Relaxed crystal structures

Ba4HfO6 (R-3c), relaxed in r2SCAN:
{"group": "R-3c", "cell": {"a": 10.391, "c": 12.909}, "sites": [["Ba", "6a", 0, 0, 0.25], ["Ba", "18e", 0.3612, 0, 0.25], ["Hf", "6b", 0, 0, 0], ["O", "36f", 0.0229, 0.1762, 0.4043]]}

Ra4ZrO6 (R-3c), relaxed in r2SCAN:
{"group": "R-3c", "cell": {"a": 10.669, "c": 13.33}, "sites": [["Ra", "6a", 0, 0, 0.25], ["Ra", "18e", 0.3633, 0, 0.25], ["Zr", "6b", 0, 0, 0], ["O", "36f", 0.0214, 0.1731, 0.4063]]}
